Relaxed structures: Pm-3m VTc(110) on P2/c ScTaO4(010)

6 cells of VTc(110) on 3 of ScTaO4(010), with [1-11] along [001]; the film is strained by −0.7% and −3.2% in the plane and +1.4% along its normal. The learned potential PET-MAD placed the film on the substrate, for up to three pairs of terminations. DFT then relaxed up to 6 Å on each side of the interface, with the rest of the substrate held and the rest of the film rigid, and the same atoms of each slab alone.

The interface (96 O, 24 Sc, 24 Ta, 36 Tc and 36 V atoms), relaxed in r2SCAN+rVV10:
216
Lattice="0.1299 5.1068 0 -14.4101 0 0 0 0 48" pbc="T T F"
O -10.849 0.28 7.048
O -6.046 0.28 7.048
O -1.242 0.28 7.048
O -13.118 2.287 7.048
O -8.315 2.287 7.048
O -3.511 2.287 7.048
Sc -9.517 3.837 7.658
Sc -4.713 3.837 7.658
Sc 0.09 3.837 7.658
Ta -11.986 1.281 8.136
Ta -7.182 1.281 8.136
Ta -2.379 1.281 8.136
O -10.867 2.829 8.668
O -6.064 2.829 8.668
O -1.26 2.829 8.668
O -12.97 4.843 8.672
O -8.166 4.843 8.672
O -3.363 4.843 8.672
O -10.941 0.292 9.822
O -6.137 0.292 9.822
O -1.334 0.292 9.822
O -13.021 2.269 9.819
O -8.217 2.269 9.819
O -3.414 2.269 9.819
Ta -11.911 3.831 10.28
Ta -7.108 3.831 10.28
Ta -2.304 3.831 10.28
Sc -9.574 1.276 11.039
Sc -4.771 1.276 11.039
Sc 0.033 1.276 11.039
O -10.668 3.024 11.436
O -5.864 3.024 11.436
O -1.061 3.024 11.436
O -13.157 4.637 11.437
O -8.354 4.637 11.437
O -3.55 4.637 11.437
O -10.729 0.482 12.713
O -5.926 0.482 12.713
O -1.123 0.482 12.713
O -13.223 2.072 12.713
O -8.419 2.072 12.713
O -3.616 2.072 12.713
Sc -9.509 3.83 13.069
Sc -4.706 3.83 13.069
Sc 0.097 3.83 13.069
Ta -11.976 1.277 13.894
Ta -7.173 1.277 13.894
Ta -2.369 1.277 13.894
O -10.887 2.881 14.302
O -6.084 2.881 14.302
O -1.281 2.881 14.302
O -12.934 4.779 14.302
O -8.131 4.779 14.302
O -3.328 4.779 14.302
O -10.952 0.328 15.499
O -6.149 0.328 15.499
O -1.346 0.328 15.499
O -12.999 2.226 15.499
O -8.196 2.226 15.499
O -3.393 2.226 15.499
Ta -11.911 3.83 15.908
Ta -7.108 3.83 15.908
Ta -2.304 3.83 15.908
Sc -9.574 1.277 16.732
Sc -4.771 1.277 16.732
Sc 0.033 1.277 16.732
O -10.664 3.035 17.088
O -5.861 3.035 17.088
O -1.058 3.035 17.088
O -13.158 4.625 17.088
O -8.354 4.625 17.088
O -3.551 4.625 17.088
O -10.729 0.482 18.389
O -5.926 0.482 18.389
O -1.123 0.482 18.389
O -13.223 2.072 18.389
O -8.419 2.072 18.389
O -3.616 2.072 18.389
Sc -9.509 3.83 18.744
Sc -4.706 3.83 18.744
Sc 0.097 3.83 18.744
Ta -11.976 1.277 19.569
Ta -7.173 1.277 19.569
Ta -2.369 1.277 19.569
O -10.887 2.881 19.978
O -6.084 2.881 19.978
O -1.281 2.881 19.978
O -12.934 4.779 19.978
O -8.131 4.779 19.978
O -3.328 4.779 19.978
O -10.952 0.328 21.175
O -6.149 0.328 21.175
O -1.346 0.328 21.175
O -12.999 2.226 21.175
O -8.196 2.226 21.175
O -3.393 2.226 21.175
Ta -11.911 3.83 21.583
Ta -7.108 3.83 21.583
Ta -2.304 3.83 21.583
Sc -9.574 1.277 22.408
Sc -4.771 1.277 22.408
Sc 0.033 1.277 22.408
O -10.664 3.035 22.763
O -5.861 3.035 22.763
O -1.058 3.035 22.763
O -13.158 4.625 22.763
O -8.354 4.625 22.763
O -3.551 4.625 22.763
O -10.741 0.458 24.047
O -5.916 0.474 24.028
O -1.128 0.481 24.04
O -13.212 2.086 24.046
O -8.431 2.087 24.025
O -3.61 2.082 24.043
Sc -9.481 3.827 24.436
Sc -4.7 3.836 24.437
Sc 0.077 3.836 24.416
Ta -11.986 1.255 25.208
Ta -7.156 1.298 25.183
Ta -2.358 1.302 25.222
O -6.061 2.874 25.62
O -1.278 2.894 25.636
O -8.164 4.844 25.624
O -12.973 4.791 25.686
O -10.792 2.774 25.772
O -3.402 4.871 25.752
O -11.003 0.251 26.797
O -6.2 0.326 26.774
O -1.322 0.298 26.774
O -13.009 2.253 26.769
O -8.158 2.321 26.775
O -3.368 2.318 26.778
Ta -11.932 3.811 27.293
Ta -7.122 3.873 27.34
Ta -2.313 3.857 27.327
Sc -9.629 1.404 27.737
Sc -4.773 1.269 27.784
Sc -14.354 1.252 27.881
O -5.629 3.041 28.197
O -8.521 4.843 28.216
O -0.964 2.99 28.317
O -13.159 4.581 28.539
O -10.93 2.817 28.616
O -3.22 5.059 28.559
V -5.876 3.104 30.086
V -8.227 4.905 30.095
Tc -1.135 2.283 30.349
Tc -13.092 0.653 30.381
V -3.488 1.396 30.373
V -10.758 1.546 30.368
Tc -8.268 2.312 30.445
V -13.121 3.179 30.374
Tc -3.502 3.927 30.379
Tc -10.589 4.122 30.405
Tc -5.955 0.591 30.465
V -1.031 4.901 30.51
V -7.122 1.469 32.441
Tc -9.537 0.636 32.486
Tc -2.341 0.597 32.476
V -14.314 1.478 32.498
Tc -11.896 2.346 32.462
Tc -4.694 2.304 32.479
V -2.297 3.134 32.489
V -9.444 3.22 32.454
Tc -14.255 4.016 32.466
Tc -7.053 4.018 32.499
V -4.664 4.825 32.472
V -11.817 4.901 32.469
Tc -13.138 0.623 34.622
Tc -5.939 0.618 34.638
V -10.706 1.482 34.618
V -3.531 1.463 34.633
Tc -8.296 2.323 34.638
Tc -1.094 2.317 34.624
V -13.069 3.18 34.63
V -5.886 3.162 34.623
Tc -10.649 4.029 34.622
Tc -3.454 4.019 34.626
V -8.224 4.884 34.619
V -1.031 4.87 34.637
Tc -9.539 0.62 36.784
Tc -2.334 0.62 36.784
V -14.321 1.472 36.777
V -7.116 1.472 36.777
Tc -11.897 2.322 36.784
Tc -4.692 2.322 36.784
V -9.474 3.174 36.777
V -2.269 3.174 36.777
Tc -14.256 4.024 36.784
Tc -7.051 4.024 36.784
V -11.833 4.876 36.777
V -4.628 4.876 36.777
Tc -13.141 0.62 38.903
Tc -5.936 0.62 38.903
V -10.717 1.472 38.912
V -3.512 1.472 38.912
Tc -8.294 2.323 38.903
Tc -1.089 2.323 38.903
V -13.076 3.175 38.912
V -5.87 3.175 38.912
Tc -10.652 4.025 38.903
Tc -3.447 4.025 38.903
V -8.229 4.877 38.912
V -1.024 4.877 38.912
Tc -9.534 0.62 40.957
Tc -2.329 0.62 40.957
V -14.313 1.47 41.001
V -7.108 1.47 41.001
Tc -11.892 2.322 40.957
Tc -4.687 2.322 40.957
V -9.467 3.173 41.001
V -2.262 3.173 41.001
Tc -14.251 4.024 40.957
Tc -7.046 4.024 40.957
V -11.825 4.875 41.001
V -4.62 4.875 41.001

The strained slab of Pm-3m VTc(110) alone (36 Tc and 36 V atoms), relaxed in r2SCAN+rVV10:
72
Lattice="0.1299 5.1068 0 -14.4101 0 0 0 0 24" pbc="T T F"
Tc -13.13 0.663 6.691
Tc -5.925 0.663 6.691
V -10.707 1.514 6.674
V -3.502 1.514 6.674
Tc -8.283 2.366 6.691
Tc -1.078 2.366 6.691
V -13.065 3.216 6.674
V -5.86 3.216 6.674
Tc -10.642 4.068 6.691
Tc -3.437 4.068 6.691
V -8.218 4.918 6.674
V -1.013 4.918 6.674
V -14.31 1.515 8.744
V -7.105 1.515 8.744
V -9.463 3.217 8.744
V -2.258 3.217 8.744
V -11.822 4.919 8.744
V -4.617 4.919 8.744
Tc -9.528 0.664 8.76
Tc -2.323 0.664 8.76
Tc -11.886 2.366 8.76
Tc -4.681 2.366 8.76
Tc -14.245 4.068 8.76
Tc -7.04 4.068 8.76
Tc -13.131 0.664 10.907
Tc -5.926 0.664 10.907
V -10.707 1.515 10.912
V -3.502 1.515 10.912
Tc -8.284 2.366 10.907
Tc -1.079 2.366 10.907
V -13.066 3.217 10.912
V -5.861 3.217 10.912
Tc -10.642 4.068 10.907
Tc -3.437 4.068 10.907
V -8.219 4.919 10.912
V -1.014 4.919 10.912
Tc -9.528 0.663 13.066
Tc -2.323 0.663 13.066
V -14.31 1.515 13.059
V -7.105 1.515 13.059
Tc -11.886 2.365 13.066
Tc -4.681 2.365 13.066
V -9.463 3.217 13.059
V -2.258 3.217 13.059
Tc -14.245 4.068 13.066
Tc -7.04 4.068 13.066
V -11.822 4.92 13.059
V -4.617 4.92 13.059
Tc -13.13 0.664 15.185
Tc -5.925 0.664 15.185
V -10.706 1.516 15.194
V -3.501 1.516 15.194
Tc -8.283 2.366 15.185
Tc -1.078 2.366 15.185
V -13.065 3.218 15.194
V -5.859 3.218 15.194
Tc -10.642 4.068 15.185
Tc -3.437 4.068 15.185
V -8.218 4.92 15.194
V -1.013 4.92 15.194
Tc -9.523 0.663 17.238
Tc -2.318 0.663 17.238
Tc -11.881 2.365 17.238
Tc -4.676 2.365 17.238
Tc -14.24 4.067 17.238
Tc -7.035 4.067 17.238
V -14.302 1.514 17.282
V -7.097 1.514 17.282
V -9.456 3.216 17.282
V -2.251 3.216 17.282
V -11.814 4.918 17.282
V -4.609 4.918 17.282
